Relaxed structures: Pm-3m PbTiO3(110) on I-42d CuGaSe2(110)

2 cells of PbTiO3(110) on 1 of CuGaSe2(110), with [1-1-1] along [1-11]; the film is strained by +0.7% and −0.7% in the plane and +0.1% along its normal. The learned potential PET-MAD placed the film on the substrate, for up to three pairs of terminations. DFT then relaxed up to 6 Å on each side of the interface, with the rest of the substrate held and the rest of the film rigid, and the same atoms of each slab alone.

The interface (12 Cu, 12 Ga, 42 O, 14 Pb, 24 Se and 14 Ti atoms), relaxed in r2SCAN+rVV10:
118
Lattice="6.7912 0 0 -2.1829 6.4309 0 0 0 57.6" pbc="T T F"
Se 3.39 2.473 7.266
Se -1.146 5.7 7.607
Ga 3.076 0.388 8.186
Cu 5.298 3.41 8.211
Cu 2.5 3.028 9.407
Ga 6.724 0.004 9.605
Se 0.098 2.423 9.62
Se 2.306 5.522 9.616
Se 3.437 2.401 11.551
Ga -1.067 3.226 11.575
Se -1.071 5.647 11.595
Cu 1.205 6.423 11.561
Se 2.343 5.639 13.539
Cu 0 0 13.554
Se 0.021 2.399 13.569
Ga 2.304 3.215 13.554
Ga 3.396 0 15.532
Se 3.435 2.424 15.547
Cu -1.091 3.215 15.532
Se -1.07 5.615 15.517
Ga 0 0 17.51
Se 0.039 2.424 17.495
Cu 2.304 3.215 17.51
Se 2.326 5.615 17.525
Cu 3.396 0 19.488
Se 3.417 2.399 19.473
Ga -1.091 3.215 19.488
Se -1.052 5.639 19.503
Cu 0 0 21.466
Se 0.021 2.399 21.481
Ga 2.304 3.215 21.466
Se 2.343 5.639 21.45
Ga 3.396 0 23.444
Cu -1.091 3.215 23.444
Se -1.07 5.615 23.428
Se 3.435 2.424 23.459
Se 0.043 2.421 25.399
Cu 2.304 3.216 25.417
Se 2.328 5.609 25.424
Ga -2.18 6.423 25.436
Se 3.43 2.368 27.355
Ga 5.697 3.214 27.382
Se -1.056 5.638 27.445
Cu 1.214 6.394 27.389
Ga 2.337 3.285 29.284
Se 0.045 2.396 29.355
Se 2.333 5.671 29.351
Cu 4.627 6.36 29.492
O 3.028 2.637 30.886
O -1.134 5.737 31.104
Pb 3.204 0.217 31.76
Pb -1.155 3.45 31.974
Ti 0.022 0.14 32.435
O 0.894 1.784 32.381
O 3.312 4.948 32.407
Ti 2.309 3.404 32.466
O 0.806 4.316 33.298
O 5.336 1.004 33.459
O 3.159 2.584 33.803
O -1.313 5.86 33.861
Ti 4.585 1.713 34.976
O 5.551 3.334 35.011
Ti 0.09 4.963 35
O 3.247 0.104 35.095
Pb 1.214 1.673 35.12
Pb 3.552 4.899 35.132
O 1.118 4.072 36.324
O 5.621 0.875 36.358
O 3.355 2.487 36.474
O -1.125 5.667 36.473
Pb 3.34 0.086 37.805
Ti 6.733 0.087 37.805
O 1.092 1.697 37.807
Ti 2.246 3.303 37.805
Pb 5.644 3.302 37.805
O 3.396 4.912 37.807
O 5.614 0.895 39.196
O 3.369 2.497 39.196
O 1.127 4.11 39.196
O -1.118 5.713 39.196
O 3.336 0.089 40.589
Pb 1.096 1.694 40.587
Ti 4.49 1.695 40.587
O 5.64 3.305 40.589
Ti 0.003 4.91 40.587
Pb 3.401 4.91 40.587
O 5.613 0.89 41.977
O 3.37 2.502 41.977
O 1.126 4.105 41.977
O -1.117 5.718 41.977
Pb 3.34 0.086 43.368
Ti 6.733 0.087 43.368
O 1.092 1.697 43.37
Ti 2.246 3.303 43.368
Pb 5.644 3.302 43.368
O 3.396 4.912 43.37
O 5.614 0.895 44.759
O 3.369 2.497 44.759
O 1.127 4.11 44.759
O -1.118 5.713 44.759
Pb 1.319 1.625 46.002
Pb 3.623 4.84 46.002
O 3.295 0.105 46.079
O 5.599 3.321 46.079
Ti 4.658 1.72 46.211
Ti 0.171 4.935 46.211
O 3.267 2.569 47.389
O -1.22 5.785 47.389
O 5.448 1.018 47.742
O 0.961 4.233 47.742
Ti -0.002 0.102 48.686
Ti 2.302 3.318 48.686
O 1.162 1.663 48.852
O 3.466 4.878 48.852
Pb 2.864 0.467 49.85
Pb 5.168 3.682 49.85
O 3.102 2.711 50.304
O -1.385 5.927 50.304

The strained slab of Pm-3m PbTiO3(110) alone (42 O, 14 Pb and 14 Ti atoms), relaxed in r2SCAN+rVV10:
70
Lattice="6.7912 0 0 -2.1829 6.4309 0 0 0 33.6" pbc="T T F"
O 3.101 2.689 7.132
O -1.386 5.905 7.132
Pb 2.87 0.444 7.654
Pb 5.174 3.66 7.654
O 1.113 1.678 8.559
O 3.417 4.893 8.559
Ti 6.729 0.123 8.685
Ti 2.241 3.339 8.685
O 5.341 1.069 9.559
O 0.854 4.284 9.559
O 3.175 2.618 10.027
O -1.312 5.834 10.027
Ti 4.601 1.733 11.148
Ti 0.114 4.949 11.148
O 3.241 0.117 11.263
O 5.546 3.332 11.263
Pb 1.249 1.648 11.363
Pb 3.553 4.863 11.363
O 5.607 0.872 12.533
O 1.12 4.087 12.533
O 3.351 2.481 12.662
O -1.136 5.697 12.662
Pb 3.335 0.09 13.995
Ti 6.729 0.09 13.996
O 1.087 1.7 13.998
Ti 2.242 3.306 13.996
Pb 5.639 3.305 13.995
O 3.392 4.915 13.998
O 5.609 0.898 15.386
O 3.365 2.5 15.386
O 1.122 4.113 15.386
O -1.123 5.716 15.386
O 3.331 0.092 16.779
Pb 1.092 1.697 16.777
Ti 4.485 1.698 16.777
O 5.635 3.308 16.779
Ti -0.002 4.913 16.777
Pb 3.396 4.913 16.777
O 5.608 0.893 18.168
O 3.365 2.506 18.168
O 1.121 4.108 18.168
O -1.122 5.721 18.168
Pb 3.335 0.09 19.559
Ti 6.729 0.09 19.559
O 1.087 1.7 19.561
Ti 2.242 3.306 19.559
Pb 5.639 3.305 19.559
O 3.392 4.915 19.561
O 5.609 0.898 20.949
O 3.365 2.5 20.95
O 1.122 4.113 20.949
O -1.123 5.716 20.95
Pb 1.314 1.628 22.192
Pb 3.618 4.843 22.192
O 3.29 0.108 22.27
O 5.594 3.324 22.27
Ti 4.654 1.723 22.402
Ti 0.166 4.938 22.402
O 3.262 2.573 23.58
O -1.225 5.788 23.58
O 5.443 1.021 23.932
O 0.956 4.236 23.932
Ti -0.007 0.105 24.876
Ti 2.298 3.321 24.876
O 1.157 1.666 25.042
O 3.461 4.881 25.042
Pb 2.859 0.47 26.04
Pb 5.163 3.685 26.04
O 3.098 2.715 26.495
O -1.39 5.93 26.495
